Relaxed structures from a DFT study of these cases:
- MoO2Cl2 adsorbed on a full inhibitor layer of (dimethylamino)trimethylsilane (bound by SiMe3(NMe2) → SiC5H14N* + ½ H2; 1.8 per nm²) on bare Pt(111)
- the reaction MoO2Cl2 → MoO2Cl* + Cl* at a full inhibitor layer of (dimethylamino)trimethylsilane (bound by SiMe3(NMe2) → SiC5H14N* + ½ H2; 1.8 per nm²) on bare Pt(111)
- the reaction [C5H14NSi]* + MoO2Cl2 → Cl* + [C5H14NSi]MoO2Cl* at a full inhibitor layer of (dimethylamino)trimethylsilane (bound by SiMe3(NMe2) → SiC5H14N* + ½ H2; 1.8 per nm²) on bare Pt(111)
- MoO2Cl2 adsorbed on a full inhibitor layer of (dimethylamino)trimethylsilane (bound by SiMe3(NMe2) → SiC5H14N* + ½ H2; 1.8 per nm²), less one molecule per cell, on bare Pt(111)
- the reaction MoO2Cl2 → MoO2Cl* + Cl* at a full inhibitor layer of (dimethylamino)trimethylsilane (bound by SiMe3(NMe2) → SiC5H14N* + ½ H2; 1.8 per nm²), less one molecule per cell, on bare Pt(111)

They can include metastable forms and reference structures, such as a clean host or a free molecule. Learned potentials proposed many of the starting structures, and made any amorphous part.

A slab (C15Cl2H42MoN3O2Pt100Si3), relaxed in r2SCAN+rVV10 with the first 50 atoms held:
168
Lattice="13.878 0 0 -6.939 12.0187 0 0 0 25" pbc="T T F"
Pt 0 1.602 6
Pt 2.776 1.602 6
Pt 5.551 1.602 6
Pt 8.327 1.602 6
Pt 11.102 1.602 6
Pt -1.388 4.006 6
Pt 1.388 4.006 6
Pt 4.163 4.006 6
Pt 6.939 4.006 6
Pt 9.715 4.006 6
Pt -2.776 6.41 6
Pt 0 6.41 6
Pt 2.776 6.41 6
Pt 5.551 6.41 6
Pt 8.327 6.41 6
Pt -4.163 8.814 6
Pt -1.388 8.814 6
Pt 1.388 8.814 6
Pt 4.163 8.814 6
Pt 6.939 8.814 6
Pt -5.551 11.217 6
Pt -2.776 11.217 6
Pt 0 11.217 6
Pt 2.776 11.217 6
Pt 5.551 11.217 6
Pt 1.388 0.801 8.266
Pt 4.163 0.801 8.266
Pt 6.939 0.801 8.266
Pt 9.715 0.801 8.266
Pt 12.49 0.801 8.266
Pt 0 3.205 8.266
Pt 2.776 3.205 8.266
Pt 5.551 3.205 8.266
Pt 8.327 3.205 8.266
Pt 11.102 3.205 8.266
Pt -1.388 5.609 8.266
Pt 1.388 5.609 8.266
Pt 4.163 5.609 8.266
Pt 6.939 5.609 8.266
Pt 9.715 5.609 8.266
Pt -2.776 8.012 8.266
Pt 0 8.012 8.266
Pt 2.776 8.012 8.266
Pt 5.551 8.012 8.266
Pt 8.327 8.012 8.266
Pt -4.163 10.416 8.266
Pt -1.388 10.416 8.266
Pt 1.388 10.416 8.266
Pt 4.163 10.416 8.266
Pt 6.939 10.416 8.266
Pt 0.016 0.023 10.515
Pt 2.79 0.001 10.486
Pt -1.375 2.391 10.52
Pt 4.168 2.388 10.489
Pt 6.957 2.403 10.482
Pt 9.717 2.403 10.476
Pt -2.751 4.808 10.485
Pt 2.751 4.778 10.544
Pt 5.543 4.802 10.484
Pt 8.338 4.844 10.537
Pt -1.379 7.204 10.477
Pt 1.399 7.226 10.486
Pt 4.168 7.211 10.48
Pt 6.963 7.202 10.549
Pt -5.526 9.609 10.539
Pt -2.793 9.587 10.514
Pt 0.006 9.632 10.542
Pt 2.789 9.641 10.539
Pt 5.579 9.614 10.483
Pt -1.348 11.998 10.54
Pt 4.146 12.008 10.515
Pt 1.37 2.408 10.603
Pt 0.033 4.788 10.555
Pt 9.694 7.212 10.6
Pt 1.387 11.988 10.602
Pt 11.104 1.618 12.743
Pt 9.737 4.005 12.748
Pt -1.368 8.799 12.742
Pt -2.757 11.209 12.745
Pt 5.575 11.21 12.743
Pt 2.82 1.57 12.774
Pt 5.574 1.616 12.768
Pt 8.345 1.633 12.767
Pt -1.391 4.015 12.775
Pt 4.204 3.995 12.762
Pt 6.949 4.002 12.755
Pt -2.734 6.399 12.772
Pt 0.021 6.42 12.756
Pt 2.792 6.403 12.761
Pt 5.538 6.403 12.757
Pt 1.432 8.786 12.772
Pt 4.184 8.803 12.769
Pt 6.934 8.828 12.774
Pt -5.539 11.215 12.773
Pt -0.017 1.582 12.959
Pt 1.423 3.96 13.011
Pt 8.331 6.418 13.003
Pt -4.131 8.827 12.971
Pt 0.047 11.224 13.003
Pt 2.826 11.231 12.974
C -0.355 1.559 14.99
C -3.949 8.829 15.02
C 3.01 11.348 15.02
H 3.145 1.252 15.141
H 7.902 2.204 15.109
H 6.24 8.749 15.149
H -0.932 9.228 15.13
H 12.569 2.066 15.186
N 1.461 3.978 15.206
H 9.273 4.452 15.174
H 0.736 5.966 15.212
N 8.284 6.322 15.192
N -0.017 11.135 15.198
H 10.753 0.042 15.25
H 13.406 0.516 15.312
H 3.553 3.645 15.349
H 6.887 4.736 15.303
H 3.065 5.344 15.307
H 6.164 6.353 15.328
H -2.994 8.351 15.269
H -2.116 11.335 15.304
H 5.709 0.846 15.361
H -0.517 4.726 15.399
H 10.344 5.846 15.399
H 0.821 9.191 15.379
H -3.892 9.87 15.361
H 3.347 10.369 15.367
C -0.098 9.72 15.642
C 2.808 4.361 15.698
C 0.5 5.007 15.684
C 9.371 5.427 15.664
C 7.004 5.755 15.687
C -1.225 11.829 15.702
Cl 3.426 7.862 15.819
Si 1.022 2.341 15.932
Si 8.54 7.998 15.908
H 7.17 10.018 15.925
Si 1.494 11.894 15.926
C 8.196 1.719 16.049
C 6.942 8.949 15.967
C 2.553 1.289 16.065
H 2.237 0.263 16.28
H 9.152 2.156 16.356
H 9.297 5.292 16.749
H -0.261 9.675 16.724
H 7.452 1.969 16.812
H 2.81 4.394 16.797
H 0.574 5.115 16.77
H 6.999 5.734 16.783
H -1.252 11.793 16.799
H 3.2 1.626 16.88
H 6.431 8.753 16.915
C 0.439 2.666 17.686
H -0.543 3.143 17.719
C 9.052 7.753 17.698
C 1.608 11.274 17.694
H -3.831 7.322 17.813
H 1.81 10.204 17.763
Mo 3.793 7.564 18.033
H 0.348 1.699 18.189
O 5.009 6.405 18.235
H -4.812 8.741 18.169
H 2.447 11.785 18.175
H 1.134 3.272 18.273
H 8.339 7.146 18.263
H 0.716 11.491 18.286
O 4.268 9.025 18.73
Cl 1.828 6.853 18.937

A slab (C15Cl2H42MoN3O2Pt100Si3), relaxed in r2SCAN+rVV10 with the first 50 atoms held:
168
Lattice="13.878 0 0 -6.939 12.0187 0 0 0 25" pbc="T T F"
Pt 0 1.602 6
Pt 2.776 1.602 6
Pt 5.551 1.602 6
Pt 8.327 1.602 6
Pt 11.102 1.602 6
Pt -1.388 4.006 6
Pt 1.388 4.006 6
Pt 4.163 4.006 6
Pt 6.939 4.006 6
Pt 9.715 4.006 6
Pt -2.776 6.41 6
Pt 0 6.41 6
Pt 2.776 6.41 6
Pt 5.551 6.41 6
Pt 8.327 6.41 6
Pt -4.163 8.814 6
Pt -1.388 8.814 6
Pt 1.388 8.814 6
Pt 4.163 8.814 6
Pt 6.939 8.814 6
Pt -5.551 11.217 6
Pt -2.776 11.217 6
Pt 0 11.217 6
Pt 2.776 11.217 6
Pt 5.551 11.217 6
Pt 1.388 0.801 8.266
Pt 4.163 0.801 8.266
Pt 6.939 0.801 8.266
Pt 9.715 0.801 8.266
Pt 12.49 0.801 8.266
Pt 0 3.205 8.266
Pt 2.776 3.205 8.266
Pt 5.551 3.205 8.266
Pt 8.327 3.205 8.266
Pt 11.102 3.205 8.266
Pt -1.388 5.609 8.266
Pt 1.388 5.609 8.266
Pt 4.163 5.609 8.266
Pt 6.939 5.609 8.266
Pt 9.715 5.609 8.266
Pt -2.776 8.012 8.266
Pt 0 8.012 8.266
Pt 2.776 8.012 8.266
Pt 5.551 8.012 8.266
Pt 8.327 8.012 8.266
Pt -4.163 10.416 8.266
Pt -1.388 10.416 8.266
Pt 1.388 10.416 8.266
Pt 4.163 10.416 8.266
Pt 6.939 10.416 8.266
Pt -0.002 0.009 10.515
Pt 4.166 2.406 10.471
Pt 6.954 2.422 10.478
Pt 9.706 2.405 10.463
Pt 12.489 2.395 10.5
Pt -2.75 4.808 10.477
Pt 5.551 4.822 10.485
Pt 8.339 4.858 10.54
Pt -1.349 7.198 10.474
Pt 1.424 7.218 10.516
Pt 4.168 7.205 10.522
Pt -5.533 9.601 10.535
Pt -2.775 9.586 10.502
Pt 0.032 9.632 10.536
Pt 5.562 9.588 10.511
Pt -4.175 12.008 10.503
Pt -1.351 12.008 10.511
Pt 4.148 11.987 10.528
Pt 1.367 2.406 10.581
Pt 0.049 4.79 10.562
Pt 2.753 4.802 10.59
Pt 6.966 7.214 10.598
Pt 9.711 7.214 10.583
Pt 2.8 9.628 10.569
Pt 1.385 11.993 10.588
Pt 2.862 1.611 12.75
Pt 11.049 1.654 12.726
Pt 9.75 4.001 12.748
Pt -1.331 8.792 12.738
Pt -2.711 11.223 12.721
Pt -5.441 11.286 12.745
Pt 5.429 11.254 12.711
Pt 5.585 1.64 12.752
Pt 8.323 1.657 12.765
Pt -1.371 4.037 12.762
Pt 4.216 4.005 12.767
Pt 6.956 4.017 12.771
Pt -2.687 6.395 12.753
Pt 0.059 6.404 12.786
Pt 5.556 6.354 12.814
Pt 6.957 8.701 12.771
Pt 1.412 8.797 12.801
Pt -0.065 1.636 12.896
Pt 2.808 6.411 12.929
Pt -4.061 8.802 12.922
Pt 4.167 8.783 12.892
Pt 1.458 3.938 13.045
Pt 8.436 6.365 13.031
Pt 0.005 11.25 12.992
Pt 2.726 11.257 12.986
Cl 6.959 10.464 14.503
C -0.648 1.701 14.887
H 12.445 2.457 15.022
C -3.981 8.923 14.977
C 2.827 11.459 15.021
H -2.309 5.619 15.102
H -1.128 9.322 15.06
H 10.546 0.18 15.248
H 2.592 0.527 15.172
H 12.805 0.74 15.189
H 7.639 2.206 15.182
N 1.557 3.66 15.235
N 8.516 6.294 15.214
Mo 3.566 7.603 15.186
N -0.195 11.215 15.19
H -2.29 11.474 15.241
H 5.569 0.964 15.297
H 3.47 2.76 15.312
H 9.506 4.415 15.278
H 3.491 4.529 15.306
H 6.413 6.27 15.288
H -4.832 9.526 15.303
H -3.088 9.479 15.274
H 7.738 4.352 15.383
H 1.222 5.752 15.359
H 3.195 10.509 15.399
H 7.133 7.878 15.488
H 0.589 9.261 15.475
H -0.21 4.752 15.615
C -0.334 9.811 15.637
C -1.394 11.95 15.648
C 2.973 3.655 15.681
C 8.625 4.902 15.699
C 7.236 6.825 15.736
C 0.858 4.836 15.816
Si 0.806 2.127 15.919
O 4.265 6.219 15.885
C -2.429 6.315 15.94
H -1.558 6.978 15.922
Si -3.999 7.319 15.885
O 2.032 7.859 15.881
Si 1.311 11.936 15.952
C 2.079 0.78 16.105
C 7.995 1.749 16.111
H 8.962 2.203 16.347
Cl 4.853 9.127 16.422
H -5.381 11.898 16.443
H -0.592 9.78 16.703
H -1.447 11.929 16.746
H 3.015 3.682 16.779
H 8.677 4.891 16.796
H 7.185 6.699 16.822
H 2.821 1.044 16.862
H 7.296 2.002 16.912
H 1.032 4.887 16.895
H -2.397 5.738 16.87
C 0.23 2.507 17.666
H -0.595 3.22 17.7
C -4.414 7.701 17.677
H 1.694 10.158 17.664
C 1.457 11.224 17.678
H 8.614 8.377 17.783
H -0.125 1.567 18.099
H -3.54 8.192 18.116
H 2.285 11.735 18.178
H 1.03 2.878 18.312
H 9.269 6.807 18.274
H 0.565 11.379 18.29

A slab (C15Cl2H42MoN3O2Pt100Si3), relaxed in r2SCAN+rVV10 with the first 50 atoms held:
168
Lattice="13.878 0 0 -6.939 12.0187 0 0 0 25" pbc="T T F"
Pt 0 1.602 6
Pt 2.776 1.602 6
Pt 5.551 1.602 6
Pt 8.327 1.602 6
Pt 11.102 1.602 6
Pt -1.388 4.006 6
Pt 1.388 4.006 6
Pt 4.163 4.006 6
Pt 6.939 4.006 6
Pt 9.715 4.006 6
Pt -2.776 6.41 6
Pt 0 6.41 6
Pt 2.776 6.41 6
Pt 5.551 6.41 6
Pt 8.327 6.41 6
Pt -4.163 8.814 6
Pt -1.388 8.814 6
Pt 1.388 8.814 6
Pt 4.163 8.814 6
Pt 6.939 8.814 6
Pt -5.551 11.217 6
Pt -2.776 11.217 6
Pt 0 11.217 6
Pt 2.776 11.217 6
Pt 5.551 11.217 6
Pt 1.388 0.801 8.266
Pt 4.163 0.801 8.266
Pt 6.939 0.801 8.266
Pt 9.715 0.801 8.266
Pt 12.49 0.801 8.266
Pt 0 3.205 8.266
Pt 2.776 3.205 8.266
Pt 5.551 3.205 8.266
Pt 8.327 3.205 8.266
Pt 11.102 3.205 8.266
Pt -1.388 5.609 8.266
Pt 1.388 5.609 8.266
Pt 4.163 5.609 8.266
Pt 6.939 5.609 8.266
Pt 9.715 5.609 8.266
Pt -2.776 8.012 8.266
Pt 0 8.012 8.266
Pt 2.776 8.012 8.266
Pt 5.551 8.012 8.266
Pt 8.327 8.012 8.266
Pt -4.163 10.416 8.266
Pt -1.388 10.416 8.266
Pt 1.388 10.416 8.266
Pt 4.163 10.416 8.266
Pt 6.939 10.416 8.266
Pt 0.02 0.026 10.515
Pt 2.793 0.009 10.482
Pt 11.09 0.013 10.544
Pt -1.357 2.388 10.544
Pt 4.165 2.4 10.481
Pt 6.957 2.417 10.475
Pt 9.733 2.412 10.485
Pt -2.734 4.796 10.501
Pt 2.739 4.79 10.533
Pt 5.541 4.808 10.479
Pt -1.364 7.197 10.492
Pt 1.372 7.196 10.54
Pt 4.143 7.202 10.484
Pt 6.951 7.194 10.547
Pt -5.537 9.615 10.532
Pt -2.798 9.594 10.5
Pt 0.019 9.63 10.535
Pt 2.797 9.634 10.52
Pt 5.566 9.615 10.473
Pt -1.34 11.999 10.531
Pt 1.372 2.415 10.574
Pt 0.01 4.795 10.612
Pt 8.359 4.84 10.561
Pt 9.68 7.221 10.574
Pt 1.403 11.986 10.586
Pt 11.132 1.489 12.742
Pt 5.561 1.63 12.747
Pt 8.319 1.624 12.725
Pt 9.617 4.078 12.728
Pt -2.807 6.443 12.704
Pt -1.389 8.856 12.704
Pt -2.757 11.232 12.748
Pt 5.61 11.181 12.747
Pt 2.826 1.583 12.777
Pt -1.252 4.044 12.802
Pt 4.192 4.019 12.763
Pt 6.893 4.017 12.773
Pt 2.815 6.404 12.819
Pt 5.518 6.415 12.766
Pt 1.449 8.813 12.765
Pt 4.182 8.79 12.771
Pt 6.922 8.837 12.761
Pt -5.515 11.206 12.771
Pt 0.036 6.464 12.927
Pt 0.105 1.555 13.008
Pt 1.498 3.951 13.016
Pt 8.248 6.471 13.047
Pt -4.149 8.847 12.96
Pt 2.824 11.179 12.98
Pt 0.044 11.25 12.989
Cl 11.085 3.232 14.528
C -0.069 1.3 15.048
H 3.577 2.474 14.967
C -3.993 8.842 15.01
C 3.01 11.142 15.027
H 8.114 2.209 15.102
H 6.188 8.985 15.069
H -1.087 9.451 15.146
H 13.598 0.227 15.187
N 8.11 6.462 15.246
Cl -0.702 6.787 15.212
N 0.008 11.246 15.186
H 5.856 1.043 15.299
H -0.975 1.838 15.333
Mo 0.903 4.884 15.274
H 5.985 6.582 15.314
H -3.106 8.252 15.271
H -3.81 9.867 15.346
H 3.156 10.097 15.326
H -2.059 11.584 15.313
H 3.925 11.685 15.301
H 2.887 0.107 15.431
H 8.943 4.539 15.381
H 6.65 4.939 15.37
H 0.656 9.233 15.369
H 10.133 5.85 15.482
C -0.2 9.853 15.64
C 5.802 0.021 15.677
H 3.958 4.052 15.683
C 6.792 5.967 15.715
C 9.134 5.532 15.781
C 3.542 3.06 15.889
Si 8.428 8.145 15.907
Si 1.568 11.873 15.922
C 8.392 1.708 16.038
O 2.059 5.893 16.024
C 6.828 9.096 15.951
H 7.04 10.164 16.052
H 9.365 2.1 16.344
O -0.274 4.125 16.269
C 2.45 0.262 16.421
Si 1.191 1.638 16.374
N 2.155 3.204 16.368
H 4.166 2.565 16.644
H -0.353 9.823 16.724
H -5.002 11.359 16.707
H 5.789 0.024 16.776
H 7.661 1.989 16.802
H 6.759 5.987 16.812
H 6.25 8.782 16.826
H 9.069 5.493 16.873
H 3.252 0.429 17.143
C 8.934 7.961 17.708
C 1.623 11.263 17.698
C 2.259 3.719 17.762
H 2.878 4.615 17.754
H -3.953 7.521 17.834
H 1.786 10.187 17.772
H 13.518 0.582 17.924
C 0.197 1.524 17.959
H -0.523 2.337 18.042
H 1.275 3.969 18.149
H -4.914 8.967 18.139
H 2.467 11.759 18.187
H 8.22 7.384 18.302
H 0.728 11.516 18.271
H 2.728 2.966 18.406
H 0.817 1.503 18.857

A slab (C10Cl2H28MoN2O2Pt100Si2), relaxed in r2SCAN+rVV10 with the first 50 atoms held:
147
Lattice="13.878 0 0 -6.939 12.0187 0 0 0 25" pbc="T T F"
Pt 0 1.602 6
Pt 2.776 1.602 6
Pt 5.551 1.602 6
Pt 8.327 1.602 6
Pt 11.102 1.602 6
Pt -1.388 4.006 6
Pt 1.388 4.006 6
Pt 4.163 4.006 6
Pt 6.939 4.006 6
Pt 9.715 4.006 6
Pt -2.776 6.41 6
Pt 0 6.41 6
Pt 2.776 6.41 6
Pt 5.551 6.41 6
Pt 8.327 6.41 6
Pt -4.163 8.814 6
Pt -1.388 8.814 6
Pt 1.388 8.814 6
Pt 4.163 8.814 6
Pt 6.939 8.814 6
Pt -5.551 11.217 6
Pt -2.776 11.217 6
Pt 0 11.217 6
Pt 2.776 11.217 6
Pt 5.551 11.217 6
Pt 1.388 0.801 8.266
Pt 4.163 0.801 8.266
Pt 6.939 0.801 8.266
Pt 9.715 0.801 8.266
Pt 12.49 0.801 8.266
Pt 0 3.205 8.266
Pt 2.776 3.205 8.266
Pt 5.551 3.205 8.266
Pt 8.327 3.205 8.266
Pt 11.102 3.205 8.266
Pt -1.388 5.609 8.266
Pt 1.388 5.609 8.266
Pt 4.163 5.609 8.266
Pt 6.939 5.609 8.266
Pt 9.715 5.609 8.266
Pt -2.776 8.012 8.266
Pt 0 8.012 8.266
Pt 2.776 8.012 8.266
Pt 5.551 8.012 8.266
Pt 8.327 8.012 8.266
Pt -4.163 10.416 8.266
Pt -1.388 10.416 8.266
Pt 1.388 10.416 8.266
Pt 4.163 10.416 8.266
Pt 6.939 10.416 8.266
Pt 0.006 0.027 10.512
Pt 2.791 0.012 10.483
Pt 4.175 2.392 10.488
Pt 6.971 2.398 10.48
Pt 9.728 2.397 10.48
Pt 12.502 2.381 10.518
Pt -2.743 4.817 10.517
Pt 0.033 4.788 10.543
Pt 2.756 4.779 10.546
Pt 5.55 4.803 10.484
Pt 8.345 4.828 10.521
Pt -1.385 7.196 10.495
Pt 1.412 7.227 10.473
Pt 4.181 7.214 10.477
Pt 6.971 7.202 10.527
Pt -5.521 9.615 10.527
Pt -2.782 9.598 10.503
Pt 0.031 9.633 10.517
Pt 2.807 9.634 10.534
Pt 5.579 9.619 10.487
Pt -1.326 12.004 10.525
Pt 4.146 12.004 10.529
Pt 1.371 2.414 10.601
Pt 9.709 7.194 10.64
Pt 1.404 11.982 10.615
Pt 6.952 3.977 12.744
Pt 0.1 6.424 12.735
Pt -1.31 8.829 12.705
Pt -2.722 11.266 12.729
Pt 2.827 1.597 12.775
Pt 5.587 1.62 12.762
Pt 8.362 1.615 12.775
Pt 11.118 1.588 12.773
Pt -1.356 3.948 12.761
Pt 4.216 4.001 12.771
Pt 9.748 3.96 12.757
Pt 2.83 6.413 12.761
Pt 5.545 6.403 12.755
Pt 1.467 8.791 12.767
Pt 4.21 8.798 12.781
Pt 6.932 8.839 12.774
Pt 5.583 11.21 12.765
Pt -5.546 11.259 12.762
Pt -2.64 6.353 12.871
Pt 8.355 6.409 12.929
Pt -4.126 8.923 12.878
Pt 0.007 1.58 12.974
Pt 1.436 3.986 13.005
Pt 0.065 11.225 13.008
Pt 2.841 11.204 12.995
C -0.196 1.54 15.021
O -2.471 6.484 14.991
O -3.918 9.01 14.993
C 2.958 11.119 15.045
H 3.413 1.727 15.105
H 7.75 2.09 15.117
H 0.309 5.953 15.112
Mo -4.05 7.257 15.078
H -1.049 9.21 15.124
N 1.371 4.117 15.189
N -0.053 11.083 15.186
H -0.194 0.49 15.339
H 12.695 1.952 15.266
H -0.716 4.524 15.321
H 2.702 5.756 15.322
Cl 7.768 6.044 15.282
H 0.714 9.105 15.328
H 3.134 10.073 15.32
H -2.151 11.315 15.297
H 5.705 0.817 15.365
H 3.487 4.17 15.383
H 3.848 11.684 15.354
C 0.235 4.977 15.609
C -0.179 9.666 15.613
C 2.615 4.736 15.711
C -1.25 11.797 15.692
Si 1.144 2.441 15.921
Si 1.478 11.804 15.92
C 2.787 1.573 15.993
C 8.266 1.64 15.974
H 9.267 2.081 16.002
H 2.611 0.496 16.078
H 0.261 5.131 16.692
H -0.327 9.617 16.696
H 2.581 4.773 16.807
H -1.279 11.748 16.788
H 3.358 1.898 16.868
H 7.737 1.952 16.879
Cl -4.075 7.243 17.431
C 0.583 2.687 17.694
C 1.551 11.223 17.703
H -0.428 3.089 17.771
H 1.765 10.158 17.799
H 0.584 1.704 18.174
H 2.368 11.765 18.189
H 1.254 3.325 18.275
H 0.643 11.446 18.267

A slab (C10Cl2H28MoN2O2Pt100Si2), relaxed in r2SCAN+rVV10 with the first 50 atoms held:
147
Lattice="13.878 0 0 -6.939 12.0187 0 0 0 25" pbc="T T F"
Pt 0 1.602 6
Pt 2.776 1.602 6
Pt 5.551 1.602 6
Pt 8.327 1.602 6
Pt 11.102 1.602 6
Pt -1.388 4.006 6
Pt 1.388 4.006 6
Pt 4.163 4.006 6
Pt 6.939 4.006 6
Pt 9.715 4.006 6
Pt -2.776 6.41 6
Pt 0 6.41 6
Pt 2.776 6.41 6
Pt 5.551 6.41 6
Pt 8.327 6.41 6
Pt -4.163 8.814 6
Pt -1.388 8.814 6
Pt 1.388 8.814 6
Pt 4.163 8.814 6
Pt 6.939 8.814 6
Pt -5.551 11.217 6
Pt -2.776 11.217 6
Pt 0 11.217 6
Pt 2.776 11.217 6
Pt 5.551 11.217 6
Pt 1.388 0.801 8.266
Pt 4.163 0.801 8.266
Pt 6.939 0.801 8.266
Pt 9.715 0.801 8.266
Pt 12.49 0.801 8.266
Pt 0 3.205 8.266
Pt 2.776 3.205 8.266
Pt 5.551 3.205 8.266
Pt 8.327 3.205 8.266
Pt 11.102 3.205 8.266
Pt -1.388 5.609 8.266
Pt 1.388 5.609 8.266
Pt 4.163 5.609 8.266
Pt 6.939 5.609 8.266
Pt 9.715 5.609 8.266
Pt -2.776 8.012 8.266
Pt 0 8.012 8.266
Pt 2.776 8.012 8.266
Pt 5.551 8.012 8.266
Pt 8.327 8.012 8.266
Pt -4.163 10.416 8.266
Pt -1.388 10.416 8.266
Pt 1.388 10.416 8.266
Pt 4.163 10.416 8.266
Pt 6.939 10.416 8.266
Pt 2.778 0.006 10.502
Pt 4.169 2.394 10.482
Pt 6.958 2.404 10.486
Pt 9.713 2.396 10.483
Pt 12.499 2.374 10.525
Pt -2.757 4.799 10.482
Pt 0.021 4.786 10.546
Pt 2.748 4.78 10.543
Pt 5.545 4.801 10.486
Pt 8.334 4.838 10.523
Pt -1.38 7.207 10.475
Pt 1.395 7.225 10.482
Pt 4.167 7.204 10.482
Pt 9.708 7.22 10.536
Pt -2.803 9.594 10.507
Pt -0.001 9.634 10.541
Pt 2.781 9.636 10.524
Pt 5.57 9.613 10.5
Pt -1.353 12.001 10.527
Pt 4.136 12.006 10.511
Pt 0.035 0.019 10.559
Pt 1.367 2.42 10.605
Pt 6.951 7.217 10.558
Pt 8.318 9.619 10.556
Pt 1.378 11.987 10.611
Pt 0.002 6.429 12.747
Pt -2.736 11.219 12.731
Pt 5.52 11.237 12.742
Pt 2.823 1.619 12.766
Pt 5.566 1.62 12.761
Pt 8.333 1.623 12.774
Pt 11.089 1.611 12.772
Pt -1.411 4.003 12.77
Pt 4.187 4.004 12.773
Pt 6.935 3.992 12.771
Pt 9.728 3.982 12.764
Pt -2.737 6.379 12.762
Pt 2.78 6.412 12.76
Pt 5.518 6.372 12.776
Pt -1.373 8.798 12.752
Pt 1.408 8.785 12.769
Pt 4.137 8.789 12.758
Pt -5.58 11.281 12.832
Pt 8.337 6.36 12.871
Pt -4.099 8.791 12.871
Pt 6.87 8.792 12.859
Pt -0.029 1.63 12.982
Pt 1.393 4.015 13.011
Pt 0.034 11.219 13.011
Pt 2.8 11.211 12.977
O -5.212 10.999 14.908
C -0.18 1.587 15.031
C 2.943 11.107 15.026
H 3.397 1.756 15.079
H 7.828 2.119 15.105
H 0.235 5.998 15.126
Mo -5.043 9.242 15.081
N 1.334 4.185 15.194
Cl 8.586 6.529 15.208
H -1.116 9.274 15.172
N -0.07 11.12 15.195
H -0.158 0.534 15.339
H 12.715 1.991 15.301
H -0.76 4.546 15.341
H 2.619 5.862 15.306
H 3.103 10.056 15.292
H -2.162 11.417 15.309
H 3.846 11.653 15.331
H 5.738 0.89 15.36
H 3.448 4.298 15.369
H 0.647 9.126 15.356
Cl 6.5 8.995 15.478
C 0.183 5.02 15.622
C -0.229 9.712 15.643
C 2.564 4.842 15.701
C -1.246 11.873 15.697
Si 1.155 2.504 15.931
Si 1.481 11.812 15.916
C 8.303 1.65 15.976
C 2.841 1.732 16.026
H 9.312 2.068 16.042
H 2.725 0.683 16.305
O -3.914 9.03 16.32
H 0.217 5.17 16.706
H -0.366 9.683 16.729
H 3.446 2.237 16.785
H 2.54 4.884 16.797
H -1.274 11.835 16.794
H 7.749 1.968 16.864
C 0.585 2.735 17.704
C 1.563 11.228 17.697
H -0.439 3.101 17.782
H 1.763 10.16 17.789
H 0.62 1.753 18.186
H 2.393 11.757 18.175
H 1.234 3.397 18.283
H 0.663 11.462 18.271
